Relaxed point defects in TlDyS2 (R-3m)

Each is one defect in a periodic cell, named by the atoms that it adds and removes. Nearby atoms may have rearranged, and its site needn't be the most stable one. Unless it was free, the lattice is the bulk crystal's, which may come from another functional.

S in place of one Dy atom (Dy11S25Tl12, charge -5), relaxed in r2SCAN+rVV10:
48
Lattice="-7.9658 2.2995 -7.4583 -1.9915 -8.0484 -7.4583 -9.9573 1.1498 7.4583" pbc="T T T"
Dy -9.917 -3.382 -11.189
S -7.926 -2.213 -9.862
S -5.978 -5.677 -9.763
S -11.843 -2.233 -9.654
S -9.951 -5.658 -9.641
Tl -5.97 -1.694 -7.659
Tl -16.014 -4.644 -7.565
Tl -11.896 -4.577 -7.326
Tl -7.888 -4.542 -7.212
Tl -9.861 -1.048 -7.213
S -7.29 -6.885 -5.577
S -17.963 -3.475 -5.261
S -13.914 -3.395 -5.323
S -9.886 -3.244 -5.275
S -3.88 -6.891 -5.1
S -7.98 0.021 -5.093
S -11.904 0.089 -5.142
S -5.986 -3.429 -4.98
Dy -13.946 -5.705 -3.871
Dy -15.967 -2.258 -3.884
Dy -11.921 -2.297 -3.765
Dy -14.141 1.458 -3.771
Dy -3.949 -2.244 -3.678
Dy -5.943 -5.712 -3.623
Dy -7.988 -2.309 -3.568
Dy -9.954 1.187 -3.606
Dy -6.013 1.19 -3.647
S -14.002 -1.114 -2.514
S -1.872 -1.061 -2.402
S -12.143 -4.5 -2.22
S -5.93 -1.068 -2.151
S -12.014 2.319 -2.177
S -10.027 -1.133 -2.134
S -7.813 -4.508 -2.03
S -15.946 1.73 -1.608
Tl -10.019 -3.483 -0.164
Tl -13.985 -3.438 -0.217
Tl -5.889 -3.339 -0.083
Tl -12.449 -0.133 0.068
Tl -3.6 -0.073 0.127
Tl -7.938 0.362 0.535
S -10.635 1.073 1.676
S -7.961 -2.314 2.068
S -11.969 -2.272 2.243
S -14.122 1.172 2.281
S -8.001 1.012 3.315
Dy -9.791 -0.883 3.609
Tl -9.904 1.118 7.25

S in place of one Dy atom (Dy11S25Tl12, charge -2, atomic moments summing to 0.7 μB), loosely relaxed in r2SCAN+rVV10:
48
Lattice="-7.9658 2.2995 -7.4583 -1.9915 -8.0484 -7.4583 -9.9573 1.1498 7.4583" pbc="T T T"
Dy -9.946 -3.48 -11.176
S -5.94 -5.766 -9.771
S -9.928 -5.771 -9.682
S -11.901 -2.308 -9.694
S -7.965 -2.326 -9.74
Tl -15.998 -4.598 -7.656
Tl -11.9 -4.615 -7.393
Tl -7.949 -4.65 -7.353
Tl -9.926 -1.024 -7.396
Tl -7.925 2.192 -7.446
Tl -4.141 -4.544 -7.249
S -9.847 -3.177 -5.492
S -7.821 -6.969 -5.303
S -13.963 -3.432 -5.313
S -3.971 -6.922 -5.185
S -17.928 -3.465 -5.245
S -5.95 -3.489 -5.162
S -11.904 -0.004 -5.175
S -7.942 0.01 -5.197
Dy -13.863 -5.743 -3.86
Dy -11.913 -2.384 -3.831
Dy -15.922 -2.325 -3.772
Dy -6.034 -5.777 -3.676
Dy -7.96 -2.349 -3.707
Dy -3.938 -2.292 -3.723
Dy -9.925 1.116 -3.683
Dy -5.936 1.136 -3.74
Dy -13.962 1.177 -3.74
S -11.151 -5.063 -3.558
S -13.925 -1.196 -2.332
S -5.936 -1.142 -2.271
S -1.915 -1.111 -2.34
S -9.973 -1.222 -2.244
S -15.949 2.12 -2.171
S -11.945 2.256 -2.197
S -7.828 -4.519 -2.126
S -12.228 -4.488 -1.885
Tl -5.902 -3.416 -0.153
Tl -15.927 -0.072 -0.225
Tl -9.857 -3.471 -0.022
Tl -12.038 -0.106 0.014
Tl -7.89 0.016 0.128
Tl -3.935 -0.018 0.126
S -10.147 0.927 1.93
S -11.967 -2.37 2.216
S -7.936 -2.314 2.189
S -13.938 1.131 2.206
Dy -9.908 -1.145 3.685

S in place of one Dy atom (Dy11S25Tl12, charge -4, atomic moments summing to 0.6 μB), loosely relaxed in r2SCAN+rVV10:
48
Lattice="-7.9658 2.2995 -7.4583 -1.9915 -8.0484 -7.4583 -9.9573 1.1498 7.4583" pbc="T T T"
Dy -9.932 -3.387 -11.192
S -5.978 -5.7 -9.766
S -7.941 -2.239 -9.821
S -9.946 -5.688 -9.654
S -11.882 -2.249 -9.69
Tl -15.988 -4.586 -7.556
Tl -5.96 -1.556 -7.548
Tl -11.889 -4.542 -7.328
Tl -7.915 -4.524 -7.288
Tl -9.907 -1.053 -7.25
S -7.48 -6.899 -5.58
S -17.959 -3.46 -5.259
S -13.924 -3.393 -5.313
S -9.906 -3.254 -5.281
S -3.925 -6.881 -5.132
S -7.982 0.029 -5.135
S -11.918 0.075 -5.135
S -5.993 -3.43 -5.041
Dy -13.915 -5.701 -3.852
Dy -15.961 -2.264 -3.845
Dy -11.928 -2.309 -3.752
Dy -14.082 1.373 -3.763
Dy -5.994 -5.719 -3.67
Dy -3.948 -2.257 -3.703
Dy -5.995 1.18 -3.692
Dy -7.988 -2.313 -3.612
Dy -9.962 1.194 -3.637
S -13.995 -1.12 -2.447
S -1.892 -1.068 -2.395
S -12.14 -4.495 -2.189
S -10.002 -1.126 -2.154
S -5.937 -1.071 -2.182
S -12.005 2.329 -2.193
S -7.809 -4.492 -2.055
S -15.973 1.801 -1.699
Tl -10.015 -3.497 -0.17
Tl -13.999 -3.404 -0.213
Tl -5.884 -3.362 -0.11
Tl -12.26 -0.09 0.048
Tl -3.705 -0.054 0.106
Tl -7.934 0.2 0.292
S -10.422 1.097 1.773
S -7.954 -2.301 2.105
S -11.956 -2.276 2.237
S -14.057 1.17 2.245
Dy -9.812 -0.938 3.637
S -7.954 0.991 3.745
Tl -9.975 1.158 7.342

S in place of one Tl atom (Dy12S25Tl11, charge +2, atomic moments summing to 0.7 μB), relaxed in r2SCAN+rVV10:
48
Lattice="-7.9658 2.2995 -7.4583 -1.9915 -8.0484 -7.4583 -9.9573 1.1498 7.4583" pbc="T T T"
Dy -10.067 -3.415 -11.229
S -9.923 -5.722 -9.8
S -6.09 -5.733 -9.808
S -7.967 -2.422 -9.83
S -11.955 -2.318 -9.7
Tl -15.886 -4.652 -7.607
Tl -8 -4.591 -7.495
Tl -13.941 -1.187 -7.451
Tl -9.893 -1.153 -7.525
Tl -11.935 -4.62 -7.392
Tl -6.045 -1.128 -7.427
Tl -4.054 -4.574 -7.282
S -18.412 -3.55 -5.933
S -11.926 0.04 -5.309
S -8.001 -0.041 -5.268
S -7.997 -6.889 -5.208
S -4.073 -6.854 -5.242
S -6.007 -3.454 -5.212
S -13.851 -3.516 -5.068
S -10.023 -3.546 -5.108
Dy -11.886 -2.108 -3.854
Dy -6.044 1.034 -3.785
Dy -9.928 1.199 -3.79
Dy -14.039 -5.861 -3.67
Dy -9.903 -5.846 -3.666
Dy -6.009 -5.734 -3.71
Dy -8.004 -2.314 -3.742
Dy -4 -2.319 -3.717
Dy -13.905 1.183 -3.749
Dy -15.714 -2.221 -3.601
S -9.973 -1.104 -2.284
S -11.927 2.3 -2.259
S -7.986 -4.596 -2.19
S -2.011 -1.223 -2.2
S -13.82 -1.137 -2.207
S -6.014 -1.141 -2.245
S -15.874 2.199 -2.215
S -11.845 -5.087 -1.531
Tl -3.925 0.057 -0.078
S -11.708 -6.466 0.008
Tl -9.834 -3.167 -0.003
Tl -11.896 0.062 0.046
Tl -7.95 0.068 -0.025
S -11.971 -2.282 2.211
S -13.939 1.138 2.234
S -7.932 -2.344 2.266
S -9.966 1.179 2.365
Dy -9.956 -1.187 3.755

Dy in place of one S atom (Dy13S23Tl12, charge +1, atomic moments summing to 1.2 μB), relaxed in r2SCAN+rVV10:
48
Lattice="-7.9658 2.2995 -7.4583 -1.9915 -8.0484 -7.4583 -9.9573 1.1498 7.4583" pbc="T T T"
Dy -9.965 -3.361 -11.944
S -11.731 -2.46 -9.95
S -8.183 -2.473 -9.872
S -6.094 -5.815 -9.65
Dy -10 -4.281 -8.97
Tl -15.855 -4.634 -7.495
Tl -7.971 2.192 -7.522
Tl -6.025 -1.228 -7.438
Tl -10.043 -1.153 -7.344
Tl -7.79 -4.765 -6.942
Tl -12.181 -4.645 -6.911
S -4.1 -7.018 -5.411
S -17.789 -3.544 -5.379
S -5.977 -3.51 -5.195
S -11.949 -0.076 -5.156
S -7.97 -0.078 -5.24
S -7.974 -6.94 -5.145
S -13.948 -3.498 -5.101
S -9.974 -3.516 -5.129
Dy -3.951 -2.316 -3.765
Dy -9.94 1.113 -3.818
Dy -5.997 1.116 -3.812
Dy -5.934 -5.827 -3.714
Dy -15.977 -2.362 -3.674
Dy -7.959 -2.335 -3.683
Dy -13.931 1.097 -3.664
Dy -13.975 -5.803 -3.615
Dy -9.949 -5.798 -3.609
Dy -11.951 -2.335 -3.612
S -5.948 -1.174 -2.325
S -11.823 2.272 -2.274
S -7.903 -4.641 -2.206
S -13.954 -1.186 -2.167
S -2.016 -1.241 -2.214
S -9.941 -1.129 -2.249
S -15.929 2.225 -2.181
S -11.966 -4.647 -2.139
Tl -7.93 0.237 -0.361
Tl -13.981 -3.466 -0.121
Tl -9.783 -3.296 -0.043
Tl -6.047 -3.317 0.043
Tl -4.075 -0.113 -0.028
Tl -11.88 0.12 -0.044
S -11.916 -2.065 2.018
S -13.96 1.144 2.238
S -9.962 1.171 2.338
S -7.942 -2.37 2.36
Dy -9.959 -1.18 3.725

Dy in place of one S atom (Dy13S23Tl12, charge +3), relaxed in r2SCAN+rVV10:
48
Lattice="-7.9658 2.2995 -7.4583 -1.9915 -8.0484 -7.4583 -9.9573 1.1498 7.4583" pbc="T T T"
Dy -9.921 -3.324 -11.27
S -11.864 -2.234 -9.758
S -5.982 -5.75 -9.687
S -7.969 -2.305 -9.689
Tl -9.85 -1.028 -7.564
Tl -8.101 -4.672 -7.493
Tl -4.03 -4.714 -7.523
Tl -15.875 -4.528 -7.456
Tl -6.097 -1.126 -7.527
Tl -11.757 -3.97 -7.349
S -5.914 -3.414 -5.264
S -11.985 -0.025 -5.305
S -7.852 -6.899 -5.194
S -3.895 -6.871 -5.22
S -17.946 -3.46 -5.189
S -13.912 -3.43 -5.202
S -9.901 -3.351 -5.195
S -7.897 0.06 -5.218
Dy -10.033 1.109 -4.057
Dy -9.869 -5.695 -3.758
Dy -5.888 -5.675 -3.761
Dy -7.862 -2.265 -3.76
Dy -5.847 1.122 -3.815
Dy -13.879 -5.696 -3.713
Dy -15.944 -2.309 -3.737
Dy -11.957 -2.294 -3.729
Dy -3.918 -2.264 -3.742
Dy -13.938 1.138 -3.731
S -11.873 -4.569 -2.264
S -7.9 -4.566 -2.288
S -13.968 -1.165 -2.305
S -5.876 -1.106 -2.307
S -1.914 -1.106 -2.27
S -15.864 2.351 -2.268
S -9.885 -0.976 -2.22
S -11.765 2.276 -2.221
Dy -10.141 1.048 -0.538
Tl -11.847 -6.839 -0.061
Tl -3.827 0.036 -0.096
Tl -9.862 -3.435 0.002
Tl -5.958 -3.43 -0.03
Tl -7.328 -0.132 0.094
Tl -12.701 -0.44 0.161
S -9.911 1.178 2.119
S -11.846 -2.288 2.235
S -13.878 1.229 2.233
S -7.93 -2.282 2.256
Dy -9.88 -1.12 3.744

Dy in place of one S atom (Dy13S23Tl12, charge +5), loosely relaxed in r2SCAN+rVV10:
48
Lattice="-7.9658 2.2995 -7.4583 -1.9915 -8.0484 -7.4583 -9.9573 1.1498 7.4583" pbc="T T T"
S -11.529 -4.821 -12.224
Dy -9.644 -3.034 -11.829
S -11.805 -2.388 -9.864
S -8.079 -2.383 -9.828
S -6.06 -5.78 -9.679
Dy -11.431 -4.861 -9.51
Tl -9.915 -1.241 -7.6
Tl -15.794 -4.616 -7.487
Tl -8.024 -4.597 -7.243
Tl -11.974 -4.514 -6.605
S -17.766 -3.496 -5.351
S -12.234 -0.257 -5.365
S -5.989 -3.46 -5.306
S -7.859 -0.059 -5.251
S -7.99 -6.944 -5.241
S -13.902 -3.509 -5.107
S -9.957 -3.451 -5.095
Dy -10.181 0.701 -4.296
Dy -6.049 -5.719 -3.939
Dy -5.784 1.071 -3.937
Dy -3.961 -2.26 -3.809
Dy -15.92 -2.327 -3.687
Dy -7.898 -2.279 -3.676
Dy -13.991 1.084 -3.734
Dy -13.924 -5.789 -3.579
Dy -9.91 -5.767 -3.608
Dy -11.968 -2.358 -3.561
S -11.758 2.26 -2.42
S -7.842 -4.649 -2.301
S -5.899 -1.095 -2.261
S -9.912 -0.996 -2.306
S -2.023 -1.23 -2.194
S -15.872 2.27 -2.165
S -11.921 -4.638 -2.126
S -13.955 -1.177 -2.146
Tl -9.822 -3.389 -0.176
Tl -3.991 -0.026 -0.17
Tl -13.968 -3.505 -0.124
Tl -11.884 0.168 -0.08
Tl -6.063 -3.531 -0.042
Tl -15.935 -0.033 -0.043
Tl -17.885 3.388 -0.043
Tl -7.984 -0.024 0.231
S -11.886 -1.934 2
S -7.985 -2.275 2.242
S -13.838 1.148 2.184
S -9.92 1.204 2.326
Dy -9.91 -1.064 3.797

Dy in place of one S atom (Dy13S23Tl12, charge -1, atomic moments summing to 1.4 μB), loosely relaxed in r2SCAN+rVV10:
48
Lattice="-7.9658 2.2995 -7.4583 -1.9915 -8.0484 -7.4583 -9.9573 1.1498 7.4583" pbc="T T T"
Dy -10.016 -3.336 -11.869
S -8.161 -2.421 -9.984
S -11.682 -2.463 -9.916
S -6.289 -5.778 -9.835
Dy -8.972 -4.96 -9.276
Tl -4.295 -4.651 -7.568
Tl -6.285 -1.402 -7.603
Tl -15.725 -4.625 -7.458
Tl -11.751 -4.626 -7.497
Tl -10.038 -1.474 -7.46
Tl -8.107 2.157 -7.504
Tl -13.816 -1.145 -7.363
Tl -7.84 -4.415 -6.774
S -17.853 -3.49 -5.476
S -4.154 -7 -5.331
S -8.095 -0.133 -5.259
S -13.93 -3.457 -5.09
S -11.989 -0.03 -5.086
S -8.028 -6.901 -4.974
S -5.972 -3.474 -5.008
S -10.007 -3.501 -4.936
Dy -5.931 0.989 -4.183
Dy -15.964 -2.307 -3.803
Dy -14.001 -5.77 -3.692
Dy -3.943 -2.316 -3.684
Dy -9.971 1.129 -3.742
Dy -5.952 -5.799 -3.605
Dy -11.996 -2.306 -3.564
Dy -7.984 -2.3 -3.568
Dy -13.967 1.124 -3.606
Dy -10.008 -5.782 -3.502
S -5.932 -1.038 -2.374
S -2.013 -1.179 -2.242
S -9.963 -1.096 -2.186
S -11.897 2.259 -2.227
S -12.068 -4.619 -2.063
S -7.92 -4.612 -2.102
S -14.032 -1.184 -2.129
S -16 2.211 -2.115
Tl -7.908 0.292 -0.128
Tl -9.818 -3.294 -0.023
Tl -11.781 0.153 0.009
Tl -4.296 0.066 0.054
S -11.984 -2.088 2.009
S -13.822 1.045 2.111
S -7.938 -2.291 2.308
S -9.932 1.224 2.331
Dy -9.988 -1.147 3.68

Dy in place of one S atom (Dy13S23Tl12, charge -3), loosely relaxed in r2SCAN+rVV10:
48
Lattice="-7.9658 2.2995 -7.4583 -1.9915 -8.0484 -7.4583 -9.9573 1.1498 7.4583" pbc="T T T"
Dy -9.875 -3.486 -11.964
S -11.741 -2.512 -10.206
S -8.277 -2.624 -9.793
S -5.971 -5.851 -9.517
Dy -10.965 -4.882 -9.136
Tl -8.234 -4.959 -7.514
Tl -10.157 -1.57 -7.468
Tl -15.675 -4.608 -7.439
Tl -5.949 -1.195 -7.41
Tl -12.476 -3.926 -6.998
S -4.101 -6.978 -5.66
S -17.627 -3.569 -5.3
S -5.991 -3.462 -5.346
S -7.789 -0.086 -5.263
S -8.064 -6.989 -5.151
S -12.079 -0.127 -5.213
S -9.991 -3.55 -4.99
S -15.916 -0.085 -4.862
S -13.972 -3.505 -4.832
Dy -9.902 1.06 -4.152
Dy -5.96 -5.774 -3.985
Dy -3.918 -2.348 -3.901
Dy -7.925 -2.358 -3.749
Dy -13.858 1.124 -3.605
Dy -6.004 1.141 -3.623
Dy -13.913 -5.855 -3.525
Dy -9.938 -5.786 -3.53
Dy -15.962 -2.348 -3.476
Dy -11.924 -2.316 -3.549
S -11.613 2.345 -2.474
S -5.868 -1.276 -2.412
S -9.884 -1.022 -2.41
S -7.791 -4.659 -2.276
S -2.096 -1.302 -2.14
S -13.875 -1.118 -2.083
S -15.857 2.24 -2.085
S -11.915 -4.641 -2.03
Tl -8.057 0.207 -0.322
Tl -13.881 -3.35 -0.052
Tl -6.221 -3.168 0.045
Tl -9.584 -2.945 0.028
Tl -4.265 -0.151 -0.035
Tl -17.859 3.305 -0.031
Tl -11.451 0.572 0.135
S -11.776 -2.09 2.073
S -13.904 1.214 2.275
S -9.912 1.056 2.602
Dy -9.962 -1.25 3.957

Dy in place of one S atom (Dy13S23Tl12, charge +2, atomic moments summing to 0.5 μB), loosely relaxed in r2SCAN+rVV10:
48
Lattice="-7.9658 2.2995 -7.4583 -1.9915 -8.0484 -7.4583 -9.9573 1.1498 7.4583" pbc="T T T"
Dy -9.914 -3.364 -11.252
S -11.868 -2.21 -9.803
S -5.983 -5.738 -9.692
S -7.961 -2.316 -9.69
Tl -9.853 -1.047 -7.552
Tl -8.11 -4.677 -7.505
Tl -4.036 -4.677 -7.503
Tl -15.854 -4.541 -7.469
Tl -6.072 -1.148 -7.503
Tl -11.773 -3.935 -7.374
S -5.957 -3.437 -5.272
S -11.954 -0.006 -5.284
S -7.862 -6.886 -5.193
S -3.904 -6.861 -5.221
S -17.933 -3.454 -5.215
S -13.916 -3.439 -5.206
S -9.891 -3.37 -5.19
S -7.894 0.047 -5.22
Dy -9.994 1.129 -4.008
Dy -5.897 -5.687 -3.751
Dy -15.938 -2.304 -3.753
Dy -3.918 -2.262 -3.826
Dy -5.88 1.145 -3.795
Dy -13.89 -5.697 -3.711
Dy -9.863 -5.696 -3.741
Dy -11.944 -2.289 -3.738
Dy -7.875 -2.263 -3.746
Dy -13.928 1.147 -3.739
S -11.881 -4.569 -2.264
S -7.898 -4.562 -2.261
S -13.954 -1.159 -2.345
S -5.854 -1.122 -2.344
S -1.938 -1.119 -2.285
S -15.87 2.343 -2.263
S -9.89 -0.987 -2.222
S -11.777 2.276 -2.228
Dy -10.136 1.053 -0.471
Tl -11.867 -6.85 -0.05
Tl -3.841 0.044 -0.092
Tl -9.868 -3.414 -0.007
Tl -5.906 -3.399 -0.023
Tl -7.31 -0.164 0.075
Tl -12.721 -0.446 0.167
S -11.822 -2.325 2.236
S -9.911 1.176 2.158
S -13.901 1.271 2.235
S -7.944 -2.283 2.253
Dy -9.886 -1.132 3.75

Dy in place of one S atom (Dy13S23Tl12, charge +4, atomic moments summing to 0.5 μB), relaxed in r2SCAN+rVV10:
48
Lattice="-7.9658 2.2995 -7.4583 -1.9915 -8.0484 -7.4583 -9.9573 1.1498 7.4583" pbc="T T T"
Dy -9.92 -3.303 -11.283
S -5.958 -5.743 -9.742
S -11.862 -2.26 -9.705
S -7.952 -2.287 -9.74
Tl -4.02 -4.741 -7.554
Tl -6.115 -1.109 -7.551
Tl -9.841 -1.03 -7.597
Tl -15.904 -4.546 -7.476
Tl -7.932 -4.575 -7.327
Tl -11.737 -4.034 -7.219
S -13.875 -3.418 -5.254
S -12.023 -0.044 -5.322
S -7.846 -6.893 -5.184
S -3.895 -6.855 -5.213
S -17.948 -3.465 -5.194
S -5.927 -3.422 -5.237
S -9.89 -3.35 -5.182
S -7.886 0.055 -5.214
Dy -10.053 1.096 -4.12
Dy -15.939 -2.302 -3.775
Dy -5.83 1.106 -3.827
Dy -13.883 -5.699 -3.747
Dy -9.87 -5.701 -3.731
Dy -5.88 -5.685 -3.729
Dy -11.956 -2.293 -3.717
Dy -3.937 -2.268 -3.691
Dy -7.864 -2.248 -3.727
Dy -13.938 1.142 -3.718
S -11.894 -4.582 -2.272
S -7.914 -4.569 -2.276
S -13.977 -1.171 -2.279
S -1.904 -1.101 -2.292
S -15.889 2.338 -2.27
S -5.899 -1.092 -2.242
S -9.901 -0.97 -2.24
S -11.768 2.258 -2.24
Dy -10.121 1.057 -0.591
Tl -11.861 -6.846 -0.055
Tl -5.99 -3.456 -0.064
Tl -3.821 0.041 -0.137
Tl -9.898 -3.452 -0.016
Tl -12.656 -0.411 0.151
Tl -7.373 -0.09 0.237
S -9.904 1.182 2.083
S -11.904 -2.267 2.219
S -7.904 -2.254 2.201
S -13.888 1.175 2.214
Dy -9.884 -1.123 3.71

Dy in place of one S atom (Dy13S23Tl12, charge -2, atomic moments summing to 0.6 μB), loosely relaxed in r2SCAN+rVV10:
48
Lattice="-7.9658 2.2995 -7.4583 -1.9915 -8.0484 -7.4583 -9.9573 1.1498 7.4583" pbc="T T T"
Dy -9.861 -3.385 -11.913
S -11.763 -2.463 -10.195
S -8.267 -2.599 -9.779
S -5.974 -5.844 -9.521
Dy -10.943 -4.844 -9.179
Tl -8.245 -4.922 -7.481
Tl -10.164 -1.563 -7.476
Tl -15.723 -4.598 -7.438
Tl -5.93 -1.176 -7.391
Tl -12.479 -4.012 -6.999
S -4.03 -6.988 -5.579
S -5.999 -3.468 -5.358
S -17.679 -3.575 -5.295
S -8.049 -6.992 -5.167
S -12.077 -0.158 -5.2
S -7.804 -0.064 -5.246
S -10.005 -3.541 -5.005
S -15.919 -0.088 -4.892
S -13.974 -3.507 -4.849
Dy -9.953 1.025 -4.136
Dy -5.97 -5.778 -3.97
Dy -3.922 -2.331 -3.903
Dy -7.931 -2.363 -3.764
Dy -13.868 1.115 -3.612
Dy -5.969 1.125 -3.644
Dy -13.9 -5.849 -3.517
Dy -9.929 -5.791 -3.549
Dy -15.963 -2.352 -3.488
Dy -11.932 -2.336 -3.528
S -11.623 2.345 -2.462
S -5.878 -1.284 -2.396
S -9.881 -1.05 -2.384
S -7.797 -4.655 -2.275
S -2.09 -1.299 -2.149
S -13.891 -1.13 -2.079
S -15.848 2.241 -2.098
S -11.897 -4.646 -2.024
Tl -8.039 0.246 -0.358
Tl -13.899 -3.378 -0.064
Tl -9.605 -3 0.025
Tl -4.21 -0.147 -0.039
Tl -17.864 3.299 -0.035
Tl -6.181 -3.211 0.054
Tl -11.457 0.542 0.114
S -11.783 -2.065 2.046
S -13.901 1.215 2.281
S -9.912 1.069 2.584
Dy -9.944 -1.228 3.944

Dy in place of one S atom (Dy13S23Tl12, charge -4, atomic moments summing to 0.6 μB), loosely relaxed in r2SCAN+rVV10:
48
Lattice="-7.9658 2.2995 -7.4583 -1.9915 -8.0484 -7.4583 -9.9573 1.1498 7.4583" pbc="T T T"
Dy -9.893 -3.468 -12.049
S -11.725 -2.479 -10.227
S -8.334 -2.653 -9.863
S -5.983 -5.837 -9.523
Dy -10.891 -4.829 -9.202
Tl -8.213 -4.773 -7.467
Tl -10.122 -1.569 -7.473
Tl -7.919 2.115 -7.475
Tl -15.638 -4.708 -7.416
Tl -5.944 -1.236 -7.385
Tl -12.418 -3.979 -7.013
S -4.124 -7.007 -5.655
S -17.644 -3.593 -5.308
S -5.977 -3.449 -5.279
S -12.051 -0.104 -5.208
S -7.785 -0.113 -5.24
S -8.066 -6.986 -5.122
S -9.975 -3.58 -4.988
S -13.999 -3.533 -4.867
S -15.91 -0.073 -4.864
Dy -9.854 1.057 -4.059
Dy -5.945 -5.784 -3.958
Dy -3.913 -2.326 -3.887
Dy -7.936 -2.375 -3.706
Dy -11.942 -2.331 -3.607
Dy -13.841 1.127 -3.59
Dy -6.035 1.153 -3.579
Dy -13.933 -5.86 -3.516
Dy -9.934 -5.799 -3.51
Dy -15.984 -2.358 -3.504
S -11.615 2.349 -2.462
S -5.873 -1.297 -2.384
S -9.939 -1.118 -2.407
S -7.792 -4.683 -2.24
S -2.086 -1.294 -2.121
S -13.891 -1.161 -2.115
S -15.877 2.217 -2.086
S -11.935 -4.643 -2.036
Tl -8.085 0.406 -0.469
Tl -13.927 -3.362 -0.067
Tl -6.157 -3.244 0.044
Tl -9.528 -2.892 0.031
Tl -4.355 -0.103 -0.002
Tl -11.362 0.601 0.092
S -11.789 -2.06 2.047
S -13.939 1.215 2.305
S -9.915 1.067 2.615
Dy -9.976 -1.251 3.942

Tl in place of one S atom (Dy12S23Tl13, charge +1, atomic moments summing to 1 μB), loosely relaxed in r2SCAN+rVV10:
48
Lattice="-7.9658 2.2995 -7.4583 -1.9915 -8.0484 -7.4583 -9.9573 1.1498 7.4583" pbc="T T T"
Dy -9.975 -3.325 -11.368
S -11.935 -2.274 -9.773
S -6.029 -5.8 -9.728
S -8.042 -2.331 -9.726
Tl -9.858 -5.708 -9.194
Tl -9.972 -1.2 -7.568
Tl -15.875 -4.572 -7.482
Tl -12.06 -4.481 -7.327
Tl -7.908 -4.569 -7.121
S -17.926 -3.45 -5.256
S -12.01 -0.032 -5.271
S -7.977 -6.905 -5.207
S -3.98 -6.905 -5.248
S -9.968 -3.455 -5.208
S -5.995 -3.46 -5.246
S -13.964 -3.426 -5.152
S -7.969 0.013 -5.243
Dy -10.082 1.082 -3.93
Dy -5.867 1.073 -3.911
Dy -3.969 -2.293 -3.776
Dy -5.96 -5.759 -3.727
Dy -13.92 -5.748 -3.725
Dy -9.956 -5.748 -3.7
Dy -15.969 -2.322 -3.684
Dy -11.967 -2.307 -3.699
Dy -7.968 -2.28 -3.728
Dy -13.958 1.137 -3.698
S -7.953 -4.591 -2.25
S -5.944 -1.153 -2.317
S -2.01 -1.161 -2.252
S -9.944 -1.072 -2.291
S -11.883 2.273 -2.29
S -11.953 -4.593 -2.213
S -13.948 -1.155 -2.203
S -15.931 2.292 -2.212
Tl -13.962 -3.46 -0.061
Tl -5.985 -3.461 -0.063
Tl -15.956 -0.014 -0.061
Tl -11.868 0.047 -0.065
Tl -4.037 0.014 -0.115
Tl -9.905 -3.411 -0.025
Tl -0.012 -0.006 -0.017
Tl -7.918 -0.162 0.145
S -13.872 1.137 2.148
S -11.924 -2.239 2.151
S -9.928 1.164 2.241
S -7.96 -2.334 2.306
Dy -9.947 -1.135 3.735

Tl in place of one S atom (Dy12S23Tl13, charge +3), relaxed in r2SCAN+rVV10:
48
Lattice="-7.9658 2.2995 -7.4583 -1.9915 -8.0484 -7.4583 -9.9573 1.1498 7.4583" pbc="T T T"
Dy -9.943 -3.227 -11.486
S -6.065 -5.768 -9.766
S -11.851 -2.352 -9.768
S -8.03 -2.37 -9.775
Tl -10.059 -5.742 -9.094
Tl -15.902 -4.597 -7.552
Tl -9.939 -1.194 -7.567
Tl -7.875 -4.547 -7.069
Tl -12.049 -4.53 -7.021
S -17.942 -3.467 -5.264
S -12.072 -0.075 -5.324
S -7.974 -6.894 -5.194
S -3.938 -6.924 -5.216
S -13.903 -3.471 -5.248
S -9.96 -3.461 -5.19
S -6.011 -3.471 -5.245
S -7.96 0.046 -5.211
Dy -10.161 1.026 -4.027
Dy -5.78 1.048 -4.005
Dy -15.97 -2.322 -3.757
Dy -13.92 -5.763 -3.69
Dy -5.928 -5.774 -3.711
Dy -11.96 -2.304 -3.688
Dy -7.963 -2.254 -3.708
Dy -3.989 -2.306 -3.733
Dy -13.948 1.141 -3.696
Dy -9.932 -5.738 -3.642
S -5.966 -1.057 -2.304
S -9.935 -1.04 -2.289
S -11.836 2.26 -2.292
S -11.965 -4.583 -2.21
S -7.929 -4.584 -2.24
S -13.978 -1.171 -2.248
S -2.02 -1.171 -2.236
S -15.921 2.273 -2.211
Tl -13.975 -3.456 -0.083
Tl -5.979 -3.455 -0.111
Tl -9.934 -3.425 -0.098
Tl -15.959 -0.03 -0.079
Tl -11.897 0.034 -0.14
Tl -4.008 0.033 -0.106
Tl -0.018 -0.015 -0.014
Tl -7.951 -0.106 0.407
S -11.937 -2.167 2.128
S -13.83 1.096 2.136
S -7.963 -2.256 2.203
S -9.924 1.171 2.266
Dy -9.954 -1.125 3.762

Tl in place of one S atom (Dy12S23Tl13, charge -1, atomic moments summing to 1.1 μB), loosely relaxed in r2SCAN+rVV10:
48
Lattice="-7.9658 2.2995 -7.4583 -1.9915 -8.0484 -7.4583 -9.9573 1.1498 7.4583" pbc="T T T"
Dy -9.953 -3.415 -11.28
S -11.922 -2.264 -9.784
S -5.975 -5.824 -9.695
S -8.033 -2.267 -9.692
Tl -10.003 -5.781 -9.261
Tl -15.837 -4.551 -7.456
Tl -4.002 -4.604 -7.484
Tl -12.085 -4.485 -7.51
Tl -9.995 -1.206 -7.509
Tl -5.991 -1.172 -7.481
Tl -7.93 -4.596 -7.409
S -3.998 -6.898 -5.264
S -17.876 -3.423 -5.254
S -12.002 -0.024 -5.26
S -7.974 -0.006 -5.257
S -7.971 -6.906 -5.222
S -9.965 -3.45 -5.227
S -5.94 -3.428 -5.211
S -14.007 -3.424 -5.106
Dy -9.96 -5.749 -3.751
Dy -5.97 -5.741 -3.759
Dy -7.957 -2.299 -3.758
Dy -3.949 -2.28 -3.788
Dy -10.021 1.114 -3.822
Dy -5.941 1.134 -3.815
Dy -13.913 -5.75 -3.722
Dy -11.967 -2.315 -3.727
Dy -13.963 1.143 -3.72
Dy -15.965 -2.319 -3.617
S -7.962 -4.595 -2.27
S -9.974 -1.155 -2.31
S -5.928 -1.147 -2.327
S -11.959 2.291 -2.301
S -11.933 -4.601 -2.222
S -1.998 -1.152 -2.229
S -13.925 -1.143 -2.183
S -15.927 2.316 -2.218
Tl -7.934 -0.198 -0.068
Tl -11.923 -6.882 0.002
Tl -6.01 -3.466 0.002
Tl -9.861 -3.379 0.004
Tl -4.056 0.002 -0.049
Tl -11.82 0.072 -0.011
S -11.904 -2.267 2.171
S -13.894 1.176 2.17
S -9.943 1.156 2.254
S -7.976 -2.373 2.364
Dy -9.944 -1.129 3.74
